Relaxed structures from a DFT study of N on Sb's site at the intrinsic stacking fault on (111) in GaSb (F-43m)

They can include metastable forms and reference structures, such as a clean host or a free molecule. Learned potentials proposed many of the starting structures, and made any amorphous part.

A guest at one site (Ga96NSb95), relaxed in r2SCAN:
192
Lattice="13.009 -7.5107 0 0 15.0215 0 0 0 28.3559" pbc="T T T"
Ga 6.517 -3.762 -0.001
Ga 6.492 3.749 -0.001
Ga 0 7.526 -0.001
Sb 0 0 2.647
Sb 8.672 0 2.635
Sb 4.336 7.511 2.635
Sb 6.524 -3.767 2.662
Sb 10.843 -3.755 2.654
Sb 4.335 -0.002 2.654
Sb 6.485 3.744 2.662
Sb 2.166 3.756 2.654
Sb 10.839 3.757 2.654
Sb 0 7.533 2.662
Sb 8.673 7.509 2.654
Sb 2.169 11.268 2.654
Ga 6.51 -1.256 3.529
Ga 2.165 -1.249 3.543
Ga 10.842 -1.245 3.529
Ga 0 2.499 3.543
Ga 8.667 2.501 3.529
Ga 2.168 6.265 3.529
Ga 6.499 6.255 3.529
Ga 10.845 6.261 3.543
Ga 4.342 10.012 3.529
Ga 8.694 -5.019 3.575
Ga 4.315 2.491 3.575
Ga 0 10.039 3.575
Sb 8.712 -5.03 6.248
Sb 2.166 -1.251 6.208
Sb 6.512 -1.258 6.185
Sb 10.842 -1.243 6.185
Sb 0 2.5 6.208
Sb 4.298 2.481 6.248
Sb 8.664 2.499 6.185
Sb 2.167 6.268 6.185
Sb 6.497 6.253 6.184
Sb 10.843 6.26 6.208
Sb 4.345 10.01 6.185
Sb 0 10.058 6.248
Ga 4.343 -2.508 7.065
Ga 8.684 -2.506 7.078
Ga 6.498 1.243 7.078
Ga 10.838 1.261 7.078
Ga 0 5.014 7.064
Ga 4.326 5.005 7.078
Ga 8.666 5.003 7.064
Ga 2.172 8.772 7.078
Ga 6.512 8.754 7.078
Ga 10.895 -6.29 7.169
Ga 2.116 1.221 7.17
Ga 0.001 12.578 7.17
Sb 4.339 -2.506 9.711
Sb 8.685 -2.503 9.73
Sb 6.501 1.241 9.73
Sb 10.835 1.26 9.73
Sb 0.001 5.009 9.711
Sb 4.326 5.008 9.73
Sb 8.671 5.004 9.711
Sb 2.176 8.77 9.73
Sb 6.511 8.752 9.73
Sb 10.915 -6.303 9.868
Sb 2.095 1.208 9.868
Sb 0.001 12.603 9.868
Ga 6.511 -3.758 10.59
Ga 10.853 -3.758 10.616
Ga 4.331 -0.009 10.616
Ga 8.674 -0.001 10.622
Ga 2.159 3.753 10.616
Ga 6.501 3.752 10.59
Ga 10.838 3.765 10.615
Ga 0.002 7.516 10.59
Ga 4.338 7.511 10.622
Ga 8.681 7.501 10.616
Ga 2.173 11.276 10.616
Ga 0.001 0 11.19
Sb 10.935 -3.883 13.272
Sb 6.526 -3.768 13.256
N 0 -0.001 13.29
Sb 4.178 -0.018 13.272
Sb 8.673 0 13.289
Sb 2.075 3.627 13.272
Sb 6.484 3.742 13.255
Sb 10.905 3.9 13.272
Sb 0.001 7.534 13.256
Sb 4.337 7.509 13.289
Sb 8.831 7.492 13.272
Sb 2.105 11.41 13.271
Ga 11.304 -6.527 13.981
Ga 1.703 0.983 13.981
Ga 0 13.052 13.981
Ga 0 5.024 14.143
Ga 8.656 4.996 14.144
Ga 4.352 12.507 14.143
Ga 8.732 -2.572 14.155
Ga 6.415 1.232 14.155
Ga 10.869 1.336 14.155
Ga 4.276 4.937 14.156
Ga 6.593 8.743 14.155
Ga 2.14 8.847 14.155
Sb 10.935 -6.313 16.71
Sb 2.077 1.198 16.71
Sb 0.001 12.626 16.71
Sb 4.354 -2.514 16.808
Sb 8.693 -2.519 16.82
Sb 6.483 1.242 16.82
Sb 10.846 1.276 16.82
Sb 0.001 5.026 16.808
Sb 4.319 4.992 16.82
Sb 8.657 4.997 16.809
Sb 2.166 8.786 16.82
Sb 6.53 8.754 16.82
Ga 6.52 -3.763 17.709
Ga 10.868 -3.8 17.653
Ga 4.287 0 17.653
Ga 8.675 0 17.693
Ga 2.144 3.711 17.653
Ga 6.493 3.748 17.709
Ga 10.869 3.8 17.653
Ga 0.002 7.526 17.709
Ga 4.339 7.511 17.694
Ga 8.726 7.511 17.653
Ga 2.144 11.311 17.653
Ga 0.003 0.001 17.817
Sb 10.847 -3.778 20.326
Sb 4.314 0.006 20.326
Sb 2.163 3.733 20.326
Sb 10.858 3.771 20.326
Sb 8.695 7.516 20.326
Sb 2.152 11.282 20.326
Sb 6.507 -3.757 20.36
Sb 0.001 0 20.441
Sb 8.673 0 20.351
Sb 6.503 3.754 20.36
Sb 0.001 7.513 20.36
Sb 4.337 7.51 20.351
Ga 8.68 -5.011 21.239
Ga 10.842 -1.268 21.224
Ga 6.491 -1.244 21.224
Ga 4.33 2.5 21.239
Ga 8.688 2.512 21.224
Ga 2.169 6.242 21.224
Ga 6.52 6.267 21.224
Ga 0.001 10.022 21.239
Ga 4.323 10.023 21.224
Ga 2.18 -1.258 21.269
Ga 0.001 2.516 21.269
Ga 10.832 6.253 21.269
Sb 8.675 -5.009 23.899
Sb 2.175 -1.256 23.925
Sb 10.841 -1.258 23.891
Sb 6.499 -1.249 23.891
Sb 0 2.512 23.925
Sb 4.333 2.502 23.899
Sb 8.677 2.507 23.891
Sb 2.167 6.253 23.891
Sb 6.51 6.261 23.891
Sb 10.833 6.255 23.924
Sb -0.001 10.017 23.899
Sb 4.331 10.018 23.891
Ga 10.839 -6.258 24.8
Ga 4.344 -2.508 24.807
Ga 8.67 -2.503 24.782
Ga 10.841 1.249 24.783
Ga 2.169 1.253 24.8
Ga 6.506 1.254 24.783
Ga 0 5.016 24.807
Ga 4.339 5.008 24.783
Ga 8.665 5.003 24.807
Ga 2.168 8.76 24.783
Ga 6.502 8.764 24.782
Ga 0 12.517 24.8
Sb 8.673 -2.504 27.446
Sb 6.503 1.251 27.446
Sb 10.84 1.253 27.446
Sb 4.335 5.007 27.446
Sb 2.167 8.764 27.446
Sb 6.505 8.762 27.446
Sb 10.839 -6.258 27.458
Sb 4.345 -2.509 27.469
Sb 2.169 1.252 27.459
Sb -0.001 5.017 27.469
Sb 8.663 5.002 27.469
Sb -0.001 12.517 27.458
Ga 10.84 -3.754 28.347
Ga 0 0 28.344
Ga 4.337 0.001 28.347
Ga 8.672 0 28.333
Ga 2.169 3.757 28.347
Ga 10.84 3.754 28.347
Ga 4.336 7.511 28.333
Ga 8.671 7.511 28.347
Ga 2.168 11.265 28.347

A guest at one site (Ga96NSb95), relaxed in r2SCAN:
192
Lattice="13.009 -7.5107 0 0 15.0215 0 0 0 28.3559" pbc="T T T"
Sb 6.509 -3.756 2.644
Sb 10.837 -3.753 2.626
Sb -0.001 -0.001 2.637
Sb 4.338 -0.001 2.638
Sb 8.676 -0.003 2.644
Sb 2.168 3.757 2.638
Sb 6.508 3.757 2.626
Sb 10.837 3.754 2.644
Sb 0.001 7.515 2.644
Sb 4.335 7.515 2.644
Sb 8.67 7.508 2.644
Sb 2.168 11.262 2.626
Ga 8.679 -5.01 3.535
Ga 13.006 -5.005 3.521
Ga 6.505 -1.252 3.529
Ga 10.847 -1.255 3.535
Ga 4.341 2.506 3.521
Ga 8.667 2.501 3.535
Ga 2.169 6.259 3.529
Ga 6.5 6.256 3.535
Ga 10.842 6.259 3.529
Ga 0.001 10.021 3.535
Ga 4.336 10.021 3.535
Ga 2.169 13.765 3.521
Sb 8.683 -5.013 6.198
Sb 13.006 -5.005 6.184
Sb 6.505 -1.252 6.188
Sb 10.851 -1.258 6.198
Sb 4.34 2.505 6.184
Sb 8.663 2.498 6.198
Sb 2.168 6.259 6.188
Sb 6.495 6.253 6.198
Sb 10.841 6.259 6.188
Sb 0 10.026 6.198
Sb 4.336 10.026 6.198
Sb 2.168 13.766 6.184
Ga 10.854 -6.267 7.098
Ga 4.338 -2.487 7.098
Ga 8.674 -2.504 7.073
Ga 6.492 1.243 7.097
Ga 2.169 1.252 7.052
Ga 10.841 1.252 7.073
Ga 0.015 5.001 7.098
Ga 4.323 5.001 7.097
Ga 8.673 5.007 7.073
Ga 2.169 8.764 7.073
Ga 6.505 8.763 7.073
Ga -0.001 12.534 7.098
Sb 8.668 -2.501 9.726
Sb 2.168 1.252 9.717
Sb 10.841 1.252 9.728
Sb 8.678 5.01 9.726
Sb 2.168 8.757 9.726
Sb 6.505 8.763 9.728
Sb 10.867 -6.268 9.763
Sb 4.331 -2.476 9.763
Sb 6.479 1.243 9.763
Sb 0.021 4.989 9.763
Sb 4.315 4.989 9.763
Sb 0.005 12.545 9.763
Ga 6.499 -3.752 10.619
Ga 10.836 -3.752 10.611
Ga 8.668 0.005 10.619
Ga 6.511 3.759 10.611
Ga 10.848 3.759 10.619
Ga 0 7.504 10.619
Ga 4.338 7.504 10.619
Ga 8.679 7.515 10.619
Ga 2.169 11.26 10.612
Ga 0.049 0.028 10.711
Ga 4.289 0.028 10.71
Ga 2.169 3.701 10.71
Sb 6.497 -3.752 13.288
Sb 10.837 -3.754 13.274
Sb 8.666 0.004 13.288
Sb 6.508 3.757 13.274
Sb 10.848 3.759 13.288
Sb -0.001 7.503 13.288
Sb 4.336 7.503 13.288
Sb 8.679 7.515 13.288
Sb 2.168 11.262 13.274
Sb 0.071 0.041 13.426
Sb 4.265 0.041 13.425
Sb 2.168 3.673 13.425
Ga 10.845 -6.25 14.18
Ga 8.67 -2.504 14.166
Ga 13.002 -2.513 14.18
Ga 6.499 1.26 14.18
Ga 10.839 1.251 14.172
Ga 4.341 4.997 14.18
Ga 8.674 5.007 14.165
Ga 2.167 8.76 14.166
Ga 6.503 8.762 14.172
Ga 0.01 12.517 14.18
Ga 4.325 12.516 14.18
Ga 2.168 1.251 14.736
Sb 10.997 -6.242 16.835
Sb 8.655 -2.493 16.831
Sb 4.246 -2.378 16.835
N 2.169 1.252 16.838
Sb 6.35 1.269 16.834
Sb 10.841 1.253 16.837
Sb 0.064 4.866 16.835
Sb 4.274 4.865 16.834
Sb 8.691 5.018 16.831
Sb 2.169 8.742 16.831
Sb 6.506 8.762 16.837
Sb 0.092 12.645 16.835
Ga 0.464 0.268 17.53
Ga 3.876 0.268 17.53
Ga 2.169 3.223 17.53
Ga 6.444 -3.695 17.709
Ga 10.832 -3.749 17.713
Ga 8.591 0.024 17.709
Ga 6.516 3.762 17.713
Ga 10.904 3.817 17.709
Ga 0.022 7.428 17.709
Ga 4.316 7.428 17.709
Ga 8.757 7.535 17.709
Ga 2.169 11.255 17.713
Sb 0.085 0.049 20.238
Sb 4.25 0.049 20.238
Sb 2.168 3.655 20.238
Sb 10.849 -3.761 20.366
Sb 8.66 0.01 20.357
Sb 13.005 -0.016 20.357
Sb 6.497 3.751 20.367
Sb 10.856 3.759 20.357
Sb 4.339 7.494 20.357
Sb 8.684 7.522 20.357
Sb 2.168 11.275 20.366
Sb 6.489 11.271 20.357
Ga 8.673 -4.994 21.244
Ga 10.83 -1.258 21.243
Ga 6.447 -1.219 21.155
Ga 8.673 2.516 21.243
Ga 2.168 6.192 21.155
Ga 6.515 6.253 21.243
Ga 10.898 6.292 21.155
Ga 0.012 10.008 21.244
Ga 4.326 10.008 21.243
Ga 2.168 -1.233 21.251
Ga 0.016 2.493 21.252
Ga 4.32 2.494 21.252
Sb 6.472 -1.233 23.841
Sb 2.168 6.221 23.841
Sb 10.873 6.277 23.841
Sb 8.667 -5.003 23.9
Sb 2.168 -1.25 23.905
Sb 10.834 -1.25 23.9
Sb 0.002 2.502 23.905
Sb 4.334 2.502 23.905
Sb 8.678 2.508 23.9
Sb 6.511 6.261 23.9
Sb 0.001 10.007 23.9
Sb 4.335 10.007 23.9
Ga 10.841 -6.259 24.781
Ga 4.336 -2.504 24.781
Ga 8.646 -2.488 24.757
Ga 2.168 1.252 24.796
Ga 6.505 1.252 24.781
Ga 10.841 1.252 24.792
Ga 0 5.007 24.781
Ga 4.337 5.007 24.781
Ga 8.7 5.023 24.757
Ga 2.168 8.731 24.757
Ga 6.504 8.763 24.792
Ga 0.001 12.517 24.781
Sb 4.339 -2.505 27.442
Sb 8.66 -2.496 27.426
Sb 6.507 1.249 27.442
Sb 0.001 5.01 27.442
Sb 4.335 5.01 27.442
Sb 8.685 5.014 27.426
Sb 13.006 5.006 27.442
Sb 2.168 8.747 27.426
Sb 10.838 8.76 27.442
Sb 2.168 1.252 27.452
Sb 10.841 1.252 27.451
Sb 6.504 8.762 27.451
Ga 6.506 -3.755 28.339
Ga 10.833 -3.751 28.316
Ga -0.001 -0.001 28.334
Ga 4.338 -0.001 28.334
Ga 8.673 -0.001 28.339
Ga 2.168 3.757 28.334
Ga 6.512 3.76 28.316
Ga 10.84 3.755 28.339
Ga 0.001 7.511 28.339
Ga 4.336 7.512 28.339
Ga 8.673 7.51 28.339
Ga 2.168 11.257 28.316

A guest at one site (Ga96NSb95), relaxed in r2SCAN:
192
Lattice="13.009 -7.5107 0 0 15.0215 0 0 0 28.3559" pbc="T T T"
Ga 10.862 -3.767 0.036
Ga 0.004 0.002 -0.001
Ga 4.333 0.002 0
Ga 6.484 3.744 0.037
Ga 2.169 3.751 0
Ga 2.169 11.29 0.036
Sb 6.511 -3.756 2.649
Sb 8.677 -0.005 2.649
Sb 10.835 3.755 2.649
Sb 0.003 7.516 2.649
Sb 4.334 7.517 2.649
Sb 8.669 7.506 2.649
Sb 10.878 -3.777 2.709
Sb 0.002 0.002 2.664
Sb 4.334 0.002 2.664
Sb 6.468 3.734 2.709
Sb 2.168 3.753 2.664
Sb 2.168 11.309 2.709
Ga 6.506 -1.252 3.536
Ga 10.848 -1.252 3.539
Ga 8.669 2.498 3.539
Ga 13.007 2.51 3.539
Ga 2.169 6.261 3.536
Ga 6.498 6.259 3.539
Ga 10.84 6.258 3.536
Ga 4.339 10.021 3.539
Ga 8.677 10.009 3.539
Ga 2.169 -1.19 3.623
Ga 0.054 2.473 3.623
Ga 4.283 2.473 3.623
Sb 8.673 -5.008 6.192
Sb 10.842 -1.25 6.193
Sb 6.489 -1.243 6.188
Sb 8.674 2.502 6.192
Sb 2.168 6.242 6.188
Sb 6.504 6.261 6.192
Sb 10.856 6.268 6.188
Sb -0.001 10.015 6.192
Sb 4.338 10.014 6.193
Sb 2.168 -1.158 6.321
Sb 0.081 2.457 6.321
Sb 4.257 2.458 6.321
Ga 10.85 -6.244 7.073
Ga 8.661 -2.496 7.05
Ga 13 -2.518 7.073
Ga 6.497 1.267 7.073
Ga 10.842 1.253 7.081
Ga 4.346 4.993 7.073
Ga 8.685 5.014 7.05
Ga 2.169 8.749 7.05
Ga 6.506 8.763 7.081
Ga 0.018 12.518 7.073
Ga 4.32 12.518 7.073
Ga 2.169 1.252 7.639
Sb 10.995 -6.254 9.713
Sb 8.656 -2.494 9.699
Sb 4.255 -2.373 9.713
N 2.168 1.252 9.724
Sb 6.35 1.258 9.713
Sb 10.84 1.253 9.731
Sb 0.072 4.872 9.713
Sb 4.264 4.87 9.713
Sb 8.689 5.017 9.699
Sb 2.168 8.744 9.699
Sb 6.505 8.762 9.731
Sb 0.081 12.649 9.713
Ga 0.461 0.266 10.421
Ga 3.876 0.267 10.42
Ga 2.169 3.224 10.42
Ga 10.835 -3.751 10.569
Ga 6.451 -3.691 10.596
Ga 8.589 0.015 10.596
Ga 6.512 3.76 10.57
Ga 10.896 3.821 10.597
Ga 0.029 7.432 10.596
Ga 4.308 7.431 10.596
Ga 8.757 7.526 10.597
Ga 2.169 11.259 10.569
Sb 10.827 -3.748 13.24
Sb 0.092 0.053 13.151
Sb 4.242 0.054 13.151
Sb 2.168 3.647 13.151
Sb 6.518 3.763 13.24
Sb 2.168 11.25 13.24
Sb 6.488 -3.742 13.261
Sb 8.651 0.006 13.26
Sb 10.857 3.769 13.261
Sb 0.003 7.489 13.261
Sb 4.331 7.489 13.26
Sb 8.692 7.517 13.261
Ga 10.889 -6.261 14.094
Ga 4.312 -2.46 14.094
Ga 6.453 1.249 14.094
Ga 10.839 1.251 14.141
Ga 0.025 4.964 14.094
Ga 4.309 4.964 14.094
Ga 6.503 8.762 14.141
Ga 0.023 12.561 14.094
Ga 8.663 -2.5 14.151
Ga 8.68 5.011 14.151
Ga 2.167 8.752 14.151
Ga 2.166 1.251 14.262
Sb 10.861 -6.267 16.783
Sb 4.334 -2.482 16.783
Sb 8.678 -2.506 16.819
Sb 6.485 1.244 16.783
Sb 10.841 1.252 16.815
Sb 0.017 4.994 16.783
Sb 4.32 4.994 16.783
Sb 8.669 5.005 16.819
Sb 2.169 8.768 16.819
Sb 6.505 8.763 16.815
Sb 0.004 12.539 16.783
Sb 2.169 1.252 16.9
Ga 10.857 -3.763 17.686
Ga 6.496 -3.747 17.694
Ga 4.347 -0.005 17.736
Ga 8.662 0.005 17.694
Ga 6.491 3.748 17.686
Ga 2.169 3.767 17.736
Ga 10.851 3.764 17.694
Ga 0.003 7.499 17.694
Ga 4.335 7.499 17.694
Ga 8.685 7.516 17.694
Ga 13.001 7.506 17.736
Ga 2.169 11.283 17.686
Sb 10.845 -3.758 20.349
Sb 6.501 3.753 20.349
Sb 2.168 11.27 20.349
Sb 6.501 -3.752 20.356
Sb 4.344 -0.004 20.387
Sb 8.668 0.002 20.356
Sb 2.168 3.764 20.387
Sb 10.845 3.758 20.356
Sb 0.001 7.506 20.356
Sb 4.335 7.506 20.356
Sb 8.677 7.512 20.356
Sb 13.002 7.506 20.387
Ga 8.674 -5.004 21.242
Ga 10.839 -1.253 21.243
Ga 8.672 2.506 21.243
Ga 6.507 6.257 21.243
Ga 0.003 10.014 21.242
Ga 4.334 10.014 21.243
Ga 13.006 -5.005 21.259
Ga 6.513 -1.256 21.27
Ga 4.34 2.505 21.259
Ga 2.169 6.268 21.27
Ga 10.833 6.255 21.27
Ga 2.169 13.766 21.259
Sb 8.675 -5.007 23.907
Sb 13.007 -5.006 23.918
Sb 6.513 -1.257 23.931
Sb 10.841 -1.254 23.907
Sb 4.338 2.505 23.918
Sb 8.671 2.504 23.907
Sb 2.168 6.269 23.931
Sb 6.504 6.257 23.907
Sb 10.832 6.254 23.931
Sb 0.001 10.016 23.907
Sb 4.335 10.016 23.907
Sb 2.168 13.767 23.918
Ga 10.84 -6.258 24.808
Ga 4.337 -2.505 24.808
Ga 8.685 -2.51 24.817
Ga 2.169 1.252 24.801
Ga 6.506 1.253 24.808
Ga 10.841 1.252 24.794
Ga -0.001 5.008 24.808
Ga 4.338 5.008 24.808
Ga 8.661 5 24.817
Ga 2.169 8.777 24.817
Ga 6.505 8.763 24.794
Ga 0 12.516 24.808
Sb 10.841 -6.26 27.47
Sb 4.337 -2.502 27.47
Sb 8.691 -2.514 27.481
Sb 2.168 1.252 27.46
Sb 6.504 1.251 27.471
Sb 10.841 1.252 27.454
Sb 0.001 5.007 27.47
Sb 4.335 5.007 27.471
Sb 8.654 4.997 27.481
Sb 2.168 8.784 27.481
Sb 6.504 8.763 27.454
Sb -0.001 12.519 27.47
Ga 6.51 -3.756 28.349
Ga 8.677 -0.003 28.349
Ga 10.837 3.754 28.349
Ga 0.002 7.516 28.349
Ga 4.336 7.516 28.349
Ga 8.669 7.508 28.349

A guest at one site (Ga96NSb95), relaxed in r2SCAN:
192
Lattice="13.009 -7.5107 0 0 15.0215 0 0 0 28.3559" pbc="T T T"
Ga 0.001 0.001 0.553
Sb 10.912 -3.888 2.635
Sb 6.49 -3.747 2.632
N 0 0.001 2.639
Sb 4.184 0.007 2.635
Sb 8.672 0.001 2.645
Sb 2.098 3.621 2.635
Sb 6.519 3.765 2.632
Sb 10.922 3.885 2.635
Sb 0 7.495 2.632
Sb 4.337 7.511 2.645
Sb 8.825 7.517 2.635
Sb 2.088 11.395 2.635
Ga 1.71 -0.986 3.333
Ga 0.001 1.975 3.333
Ga 11.3 6.524 3.333
Ga 8.671 -5.005 3.499
Ga 10.864 -1.329 3.512
Ga 6.425 -1.231 3.511
Ga 4.34 2.506 3.499
Ga 8.73 2.564 3.512
Ga 2.145 6.18 3.511
Ga 6.585 6.28 3.512
Ga 0.001 10.013 3.499
Ga 4.281 10.074 3.512
Sb 2.082 -1.202 6.042
Sb -0.001 2.405 6.042
Sb 10.925 6.308 6.042
Sb 8.682 -5.012 6.159
Sb 10.837 -1.266 6.161
Sb 6.493 -1.242 6.161
Sb 4.327 2.499 6.159
Sb 8.686 2.508 6.161
Sb 2.171 6.245 6.161
Sb 6.515 6.27 6.161
Sb 0 10.026 6.159
Sb 4.322 10.019 6.161
Ga 4.28 -2.47 6.961
Ga 8.663 -2.512 7.044
Ga 10.854 1.248 7.044
Ga 6.502 1.265 7.044
Ga 0 4.943 6.96
Ga 4.346 4.999 7.044
Ga 8.728 5.04 6.961
Ga 2.156 8.759 7.044
Ga 6.507 8.777 7.044
Ga 10.855 -6.267 7.052
Ga 2.154 1.244 7.052
Ga -0.001 12.536 7.053
Sb 4.304 -2.484 9.645
Sb 0 4.97 9.645
Sb 8.705 5.026 9.645
Sb 10.843 -6.26 9.704
Sb 8.667 -2.503 9.699
Sb 10.843 1.247 9.7
Sb 2.166 1.251 9.704
Sb 6.508 1.257 9.699
Sb 4.342 5.009 9.699
Sb 2.165 8.758 9.699
Sb 6.501 8.768 9.7
Sb 0 12.521 9.705
Ga 10.841 -3.756 10.587
Ga 6.479 -3.74 10.562
Ga 0 0.001 10.6
Ga 4.335 0.002 10.587
Ga 8.673 0.001 10.591
Ga 2.168 3.755 10.587
Ga 6.53 3.771 10.562
Ga 10.843 3.757 10.587
Ga 0 7.482 10.562
Ga 4.336 7.512 10.591
Ga 8.674 7.513 10.587
Ga 2.167 11.268 10.587
Sb 6.493 -3.749 13.246
Sb 6.514 3.762 13.246
Sb -0.001 7.499 13.246
Sb 10.842 -3.753 13.263
Sb -0.001 0 13.272
Sb 4.336 -0.002 13.263
Sb 8.672 0 13.265
Sb 2.166 3.757 13.263
Sb 10.838 3.757 13.263
Sb 4.336 7.511 13.265
Sb 8.672 7.509 13.263
Sb 2.17 11.267 13.263
Ga 10.837 -6.258 14.16
Ga 4.335 -2.504 14.172
Ga 8.666 -2.507 14.153
Ga 13.007 -2.504 14.172
Ga 10.845 1.249 14.153
Ga 2.169 1.253 14.16
Ga 6.503 1.258 14.153
Ga 4.34 5.004 14.153
Ga 8.671 5.007 14.172
Ga 13.008 5.005 14.16
Ga 2.161 8.759 14.153
Ga 6.503 8.769 14.153
Sb 10.84 -6.257 16.834
Sb 4.341 -2.505 16.848
Sb 8.672 -2.505 16.83
Sb 2.169 1.254 16.834
Sb 6.503 1.255 16.83
Sb 10.844 1.254 16.83
Sb 0 5.014 16.848
Sb 4.337 5.006 16.83
Sb 8.669 5.006 16.847
Sb 2.166 8.764 16.83
Sb 6.507 8.766 16.829
Sb 0 12.518 16.834
Ga 6.514 -3.759 17.74
Ga 10.84 -3.755 17.731
Ga 0.001 0.002 17.724
Ga 4.337 0.004 17.731
Ga 8.674 0.002 17.719
Ga 2.171 3.756 17.731
Ga 6.497 3.752 17.74
Ga 10.843 3.756 17.731
Ga 0.001 7.522 17.74
Ga 4.337 7.513 17.719
Ga 8.674 7.514 17.731
Ga 2.167 11.267 17.731
Sb 6.521 -3.764 20.402
Sb 10.842 -3.755 20.391
Sb 0 0.001 20.382
Sb 4.335 0 20.391
Sb 8.673 0.001 20.377
Sb 6.488 3.747 20.402
Sb 2.167 3.756 20.391
Sb 10.841 3.758 20.391
Sb 0 7.531 20.402
Sb 4.336 7.512 20.377
Sb 8.674 7.511 20.391
Sb 2.169 11.269 20.391
Ga 8.693 -5.017 21.311
Ga 6.508 -1.253 21.27
Ga 2.165 -1.248 21.277
Ga 10.843 -1.247 21.27
Ga 0.001 2.5 21.277
Ga 4.317 2.493 21.311
Ga 8.67 2.504 21.27
Ga 2.168 6.264 21.27
Ga 6.502 6.257 21.27
Ga 10.845 6.262 21.277
Ga 0.001 10.038 21.311
Ga 4.341 10.015 21.27
Sb 6.507 -1.256 23.927
Sb 2.166 -1.25 23.942
Sb 10.843 -1.246 23.927
Sb 0 2.502 23.942
Sb 8.667 2.504 23.927
Sb 2.166 6.265 23.927
Sb 6.501 6.255 23.927
Sb 10.842 6.261 23.942
Sb 4.341 10.015 23.927
Sb 8.709 -5.028 23.983
Sb 4.3 2.483 23.983
Sb 0 10.058 23.983
Ga 4.339 -2.504 24.817
Ga 8.679 -2.504 24.816
Ga 6.5 1.249 24.815
Ga 10.84 1.259 24.815
Ga 0 5.011 24.817
Ga 4.331 5.007 24.815
Ga 8.671 5.007 24.817
Ga 2.17 8.769 24.815
Ga 6.509 8.76 24.815
Ga 10.894 -6.288 24.899
Ga 2.116 1.222 24.899
Ga 0 12.58 24.899
Sb 4.322 -2.495 27.469
Sb 8.672 -2.503 27.468
Sb 6.505 1.253 27.468
Sb 10.842 1.252 27.468
Sb 0 4.992 27.469
Sb 4.337 5.008 27.468
Sb 8.686 5.016 27.468
Sb 2.168 8.763 27.468
Sb 6.505 8.764 27.468
Sb 10.92 -6.304 27.597
Sb 2.09 1.207 27.597
Sb 0 12.61 27.597
Ga 6.494 -3.748 28.335
Ga 6.515 3.762 28.335
Ga 0.001 7.499 28.335
Ga 10.831 -3.769 28.351
Ga 4.33 0.017 28.351
Ga 8.674 0.001 28.351
Ga 2.179 3.743 28.351
Ga 10.858 3.755 28.35
Ga 4.337 7.512 28.351
Ga 8.68 7.528 28.35
Ga 2.151 11.265 28.351
